Relaxed structures: In0.25Ga0.75Sb/Al0.5Ga0.5Sb on In0.125Al0.875Sb(001)

Each layer is strained to the substrate's lattice, and an alloy is one quasirandom cell.

Bulk Al0.5Ga0.5Sb, strained in its (001) plane (Al0.5Ga0.5Sb), relaxed in r2SCAN+rVV10:
{"group": "C2", "cell": {"a": 12.42, "b": 12.42, "c": 12.148, "beta": 90.0}, "sites": [["Al", "4c", 0.125, 0.8745, 0.1258], ["Al", "4c", 0.1251, 0.3755, 0.1254], ["Al", "4c", 0.1254, 0.125, 0.3756], ["Al", "4c", 0.1255, 0.125, 0.8744], ["Ga", "4c", 0.1244, 0.625, 0.8744], ["Ga", "4c", 0.1245, 0.625, 0.3757], ["Ga", "4c", 0.125, 0.3755, 0.6243], ["Ga", "4c", 0.125, 0.8745, 0.6243], ["Sb", "2a", 0, 0.25, 0], ["Sb", "2a", 0, 0.7489, 0], ["Sb", "2b", 0, 0.2512, 0.5], ["Sb", "2b", 0, 0.7499, 0.5], ["Sb", "4c", 0.0005, 0.5006, 0.749], ["Sb", "4c", 0.0006, 0.9994, 0.7491], ["Sb", "4c", 0.2488, 0.75, 0.7499], ["Sb", "4c", 0.2494, 0.4995, 0.4992], ["Sb", "4c", 0.2494, 0.5005, 0.9992], ["Sb", "4c", 0.2499, 0.75, 0.2518]]}

A superlattice of the two layers (12 Al, 29 Ga, 7 In and 48 Sb atoms), relaxed in r2SCAN:
96
Lattice="8.7823 0 0 0 8.7823 0 0 0 36.8779" pbc="T T T"
Ga 4.448 0.002 0.767
In 8.738 0.004 0.763
Ga 4.433 4.389 0.773
Ga 8.733 4.39 0.757
Sb 2.187 4.394 2.183
Sb 2.292 -0.001 2.262
Sb 6.504 0.01 2.441
Sb 6.586 4.38 2.361
In 2.204 2.219 3.921
Ga 6.567 2.213 3.944
In 2.203 6.565 3.922
Ga 6.568 6.567 3.898
Sb 8.695 2.195 5.532
Sb 4.492 6.574 5.518
Sb 8.671 6.586 5.496
Sb 4.469 2.208 5.555
Ga 4.435 4.408 7.026
Ga 8.728 4.408 7.023
Ga 4.436 8.764 7.028
Ga 8.729 8.764 7.025
Sb 2.203 4.472 8.453
Sb 2.192 8.693 8.474
Sb 6.583 0 8.6
Sb 6.569 4.392 8.578
In 2.213 2.204 10.086
Ga 6.567 2.211 10.084
Ga 2.214 6.568 10.071
Ga 6.572 6.573 10.081
Sb 8.772 6.507 11.549
Sb 8.676 2.282 11.638
Sb 4.41 6.587 11.624
Sb 4.496 2.19 11.712
Ga 4.441 4.411 13.173
Ga 8.719 4.419 13.174
Ga 4.46 8.758 13.187
In 8.73 8.76 13.196
Sb 2.19 4.393 14.573
Sb 2.299 0.001 14.674
Sb 6.575 4.418 14.78
Sb 6.5 8.76 14.88
In 2.212 2.229 16.323
Ga 6.559 2.224 16.323
In 2.212 6.557 16.321
Ga 6.559 6.561 16.369
Sb 8.686 2.206 17.906
Sb 8.699 6.578 17.92
Sb 4.479 2.224 17.955
Sb 4.466 6.562 17.969
Ga 4.431 0.003 19.428
Al 8.749 0.003 19.424
Ga 8.745 4.391 19.423
Ga 4.429 4.391 19.481
Sb 2.207 0.006 20.905
Sb 2.183 4.387 20.914
Sb 6.6 4.395 20.995
Sb 6.582 8.779 20.985
Al 2.198 2.196 22.446
Al 2.197 6.587 22.435
Al 6.587 2.195 22.501
Ga 6.586 6.586 22.484
Sb 0.015 2.193 23.992
Sb 4.379 2.206 23.997
Sb 0.003 6.591 23.974
Sb 4.39 6.579 23.98
Al 0.004 4.398 25.501
Ga 4.391 4.399 25.508
Al 0.004 8.777 25.505
Al 4.391 8.778 25.506
Sb 6.59 0 27.023
Sb 2.206 4.402 27.018
Sb 6.58 4.392 27.019
Sb 2.195 8.771 27.022
Al 2.196 2.196 28.53
Ga 6.586 2.197 28.533
Ga 2.198 6.585 28.531
Ga 6.587 6.586 28.531
Sb 4.398 2.185 30.04
Sb 8.777 2.204 30.047
Sb 0.005 6.579 30.037
Sb 4.39 6.597 30.031
Ga 4.391 4.396 31.511
Ga 0.004 4.397 31.554
Al 0.005 8.778 31.562
Ga 4.392 8.777 31.56
Sb 2.223 4.392 33.046
Sb 6.564 4.401 33.023
Sb 2.207 8.781 33.092
Sb 6.58 8.768 33.07
Al 6.566 2.213 34.549
Al 2.223 2.215 34.595
Al 2.221 6.566 34.599
Ga 6.565 6.563 34.556
Sb 8.762 2.286 36.036
Sb 8.752 6.5 36.042
Sb 4.42 2.199 36.131
Sb 4.43 6.582 36.133
